Relaxed surfaces of LaY4Te6 (Cmcm)

Miller indices refer to the conventional cell with roughly a = 4.3 Å, b = 14.3 Å, c = 22.3 Å. A slab's termination, or an adsorbate's site, needn't be the most stable one. Unless it was free, the lattice is the bulk crystal's, which may come from another functional.

A (001) slab with Te8Y4 beyond the crystal's formula (La4Te32Y20), relaxed in r2SCAN+rVV10:
56
Lattice="4.3295 0 0 0 14.2308 0 0 0 45.0959" pbc="T T F"
Te 0 7.722 7.662
Y 2.165 5.912 8.73
Te 2.165 11.183 9.42
Te 0 3.947 9.556
Y 0 9.314 10.187
Te 0 0.298 11.42
Te 2.165 7.268 11.448
Y 2.165 12.582 12.062
Y 0 5.098 12.271
Te 0 10.525 13.199
Te 2.165 3.472 13.639
Y 0 1.373 14.196
Y 2.165 8.61 14.256
Te 0 6.619 15.001
Te 2.165 13.583 15.03
La 2.165 4.905 16.789
Te 0 2.539 17.03
Te 2.165 9.749 17.019
La 0 12.13 16.96
Te 0 6.378 18.863
Te 2.165 13.544 18.943
Y 0 1.309 19.808
Y 2.165 8.361 19.774
Te 2.165 3.33 20.528
Te 0 10.408 20.515
Y 0 5.101 21.723
Y 2.165 12.188 21.737
Te 0 0 22.548
Te 2.165 7.115 22.548
Y 2.165 2.043 23.359
Y 0 9.13 23.373
Te 0 3.823 24.581
Te 2.165 10.9 24.568
Y 2.165 5.869 25.322
Y 0 12.921 25.288
Te 2.165 0.687 26.153
Te 0 7.853 26.233
La 0 2.101 28.136
Te 2.165 4.482 28.077
Te 0 11.692 28.066
La 2.165 9.326 28.307
Te 2.165 0.648 30.066
Te 0 7.611 30.095
Y 2.165 5.621 30.84
Y 0 12.858 30.9
Te 2.165 10.759 31.457
Te 0 3.705 31.897
Y 0 9.133 32.825
Y 2.165 1.649 33.034
Te 2.165 6.962 33.648
Te 0 13.933 33.676
Y 0 4.917 34.909
Te 0 10.283 35.54
Te 2.165 3.048 35.675
Y 2.165 8.318 36.366
Te 0 6.509 37.434

A (001) slab with Te beyond the crystal's formula (La2Te13Y8), relaxed in r2SCAN+rVV10:
23
Lattice="4.3295 0 0 2.1648 7.1154 0 0 0 37.8573" pbc="T T F"
Te 2.165 6.902 7.813
Y 2.165 1.57 8.878
Te 4.33 3.502 9.855
Y 2.165 5.546 10.55
Te 2.165 0.347 11.556
La 4.33 2.129 13.222
Te 2.165 4.489 13.401
Te 2.165 0.718 15.301
Y 2.165 5.827 16.169
Te 4.33 3.797 16.895
Y 2.165 2.034 18.122
Te 0 0 18.929
Y 4.329 5.081 19.735
Te 2.164 3.318 20.962
Y 4.329 1.288 21.689
Te 4.329 6.397 22.556
Te 4.329 2.627 24.457
La 2.164 4.986 24.635
Te 4.329 6.769 26.301
Y 4.329 1.57 27.307
Te 2.164 3.614 28.002
Y 4.329 5.546 28.98
Te 4.329 0.214 30.044

A (001) slab with Te3Y2 beyond the crystal's formula (La2Te15Y10), relaxed in r2SCAN+rVV10:
27
Lattice="4.3295 0 0 2.1648 7.1154 0 0 0 41.9484" pbc="T T F"
Te 2.164 3.32 7.999
Y 4.329 4.976 9.213
Te 2.164 7.115 9.737
Y 2.165 1.967 10.695
Te 4.329 3.756 11.997
Y 2.164 5.87 12.609
Te 2.165 0.699 13.523
La 4.33 2.253 15.433
Te 2.165 4.615 15.417
Te 2.165 0.718 17.363
Y 2.165 5.835 18.21
Te 4.33 3.792 18.918
Y 2.165 2.046 20.177
Te 0 0 20.974
Y 4.329 5.069 21.772
Te 2.164 3.323 23.03
Y 4.329 1.281 23.739
Te 4.329 6.397 24.585
Te 4.329 2.5 26.532
La 2.165 4.863 26.515
Te 4.33 6.417 28.426
Y 4.33 1.246 29.339
Te 2.165 3.359 29.952
Y 4.33 5.148 31.254
Te 0 0.001 32.211
Y 2.165 2.14 32.736
Te 4.33 3.795 33.949

A (001) slab with Te8Y6 beyond the crystal's formula (La4Te32Y22), relaxed in r2SCAN+rVV10:
58
Lattice="4.3295 0 0 0 14.2308 0 0 0 45.0959" pbc="T T F"
Te 0 7.479 7.728
Y 2.165 5.757 8.893
Te 0 3.61 9.329
Te 2.165 10.995 9.474
Y 0 9.101 10.258
Y 2.165 2.147 10.919
Te 0 14.229 11.272
Te 2.165 7.135 11.525
Y 0 4.954 12.214
Y 2.165 12.247 12.186
Te 0 10.337 13.271
Te 2.165 3.397 13.691
Y 0 1.308 14.11
Y 2.165 8.406 14.311
Te 2.165 13.515 15.009
Te 0 6.406 15.06
Te 0 2.441 16.989
La 2.165 4.812 16.974
Te 2.165 9.722 17.016
La 0 12.103 17.014
Te 0 6.401 18.902
Te 2.165 13.526 18.967
Y 0 1.299 19.799
Y 2.165 8.386 19.788
Te 2.165 3.344 20.476
Te 0 10.427 20.512
Y 0 5.084 21.731
Y 2.165 12.171 21.77
Te 0 0 22.548
Te 2.165 7.115 22.548
Y 2.165 2.06 23.326
Y 0 9.147 23.365
Te 0 3.804 24.584
Te 2.165 10.887 24.62
Y 2.165 5.845 25.308
Y 0 12.932 25.297
Te 2.165 0.705 26.129
Te 0 7.83 26.194
La 0 2.128 28.082
Te 2.165 4.508 28.08
La 2.165 9.418 28.122
Te 0 11.79 28.107
Te 0 7.824 30.036
Te 2.165 0.716 30.087
Y 2.165 5.825 30.785
Y 0 12.923 30.986
Te 2.165 10.833 31.405
Te 0 3.893 31.825
Y 2.165 1.984 32.91
Y 0 9.277 32.882
Te 2.165 7.096 33.571
Te 0 0.002 33.824
Y 2.165 12.084 34.177
Y 0 5.13 34.838
Te 2.165 3.236 35.622
Te 0 10.621 35.767
Y 2.165 8.473 36.203
Te 0 6.752 37.368

A (001) slab with Te4Y2 beyond the crystal's formula (La4Te28Y18), relaxed in r2SCAN+rVV10:
50
Lattice="4.3295 0 0 0 14.2308 0 0 0 41.9484" pbc="T T F"
Te 0 3.853 8.01
Y 2.165 2.2 9.248
Te 0 0.022 9.665
Te 2.165 7.465 9.8
Y 0 5.519 10.514
Y 2.165 12.613 11.044
Te 2.165 3.602 11.924
Te 0 10.698 11.998
Y 0 1.448 12.536
Y 2.165 8.601 12.575
Te 0 6.615 13.444
Te 2.165 13.881 13.681
La 2.165 4.989 15.273
La 0 12.032 15.264
Te 0 2.636 15.407
Te 2.165 9.675 15.448
Te 0 6.41 17.33
Te 2.165 13.488 17.359
Y 0 1.282 18.17
Y 2.165 8.404 18.217
Te 2.165 3.313 18.927
Te 0 10.427 18.963
Y 0 5.09 20.147
Y 2.165 12.194 20.181
Te 0 0 20.974
Te 2.165 7.115 20.974
Y 2.165 2.037 21.768
Y 0 9.141 21.801
Te 0 3.803 22.985
Te 2.165 10.918 23.021
Y 2.165 5.827 23.732
Y 0 12.949 23.778
Te 2.165 0.743 24.589
Te 0 7.82 24.618
Te 2.165 4.555 26.5
Te 0 11.595 26.542
La 0 2.198 26.684
La 2.165 9.241 26.676
Te 2.165 0.349 28.267
Te 0 7.616 28.504
Y 2.165 5.63 29.373
Y 0 12.783 29.413
Te 0 3.533 29.951
Te 2.165 10.628 30.024
Y 2.165 1.618 30.904
Y 0 8.712 31.434
Te 2.165 6.765 32.148
Te 0 14.209 32.284
Y 2.165 12.031 32.701
Te 0 10.378 33.938

A (001) slab with LaTe6Y2 beyond the crystal's formula (La6Te36Y22), relaxed in r2SCAN+rVV10:
64
Lattice="4.3295 0 0 0 14.2308 0 0 0 48.9659" pbc="T T F"
Te 0 14.174 7.8
Y 2.165 1.681 8.849
Te 0 3.76 9.635
Te 2.165 10.682 9.901
Y 0 12.597 10.473
Y 2.165 5.627 10.769
Te 0 7.62 11.171
Te 2.165 0.467 11.52
La 2.165 9.381 12.881
La 0 2.112 13.286
Te 0 11.724 13.412
Te 2.165 4.48 13.459
Te 0 7.941 15.178
Te 2.165 0.798 15.359
Y 0 12.991 16.147
Y 2.165 5.99 16.154
Te 0 3.921 16.894
Te 2.165 11.008 16.947
Y 0 9.194 18.044
Y 2.165 2.17 18.166
Te 0 0.1 18.906
Te 2.165 7.206 18.934
Y 0 5.168 19.736
Y 2.165 12.315 19.756
Te 0 10.503 20.92
Te 2.165 3.437 21.018
Y 0 1.38 21.673
Y 2.165 8.479 21.704
Te 0 6.5 22.56
Te 2.165 13.624 22.553
Te 0 2.584 24.483
La 2.165 4.951 24.483
Te 2.165 9.747 24.483
La 0 12.118 24.483
Te 0 6.5 26.406
Te 2.165 13.624 26.413
Y 0 1.38 27.293
Y 2.165 8.479 27.262
Te 2.165 3.437 27.948
Te 0 10.503 28.046
Y 0 5.168 29.23
Y 2.165 12.315 29.21
Te 2.165 7.206 30.032
Te 0 0.1 30.06
Y 2.165 2.17 30.8
Y 0 9.194 30.922
Te 2.165 11.008 32.019
Te 0 3.921 32.072
Y 2.165 5.99 32.812
Y 0 12.991 32.819
Te 2.165 0.798 33.607
Te 0 7.941 33.788
Te 2.165 4.48 35.507
Te 0 11.724 35.553
La 0 2.112 35.68
La 2.165 9.381 36.085
Te 2.165 0.467 37.446
Te 0 7.62 37.795
Y 2.165 5.627 38.197
Y 0 12.597 38.493
Te 2.165 10.682 39.065
Te 0 3.76 39.33
Y 2.165 1.681 40.117
Te 0 14.174 41.166
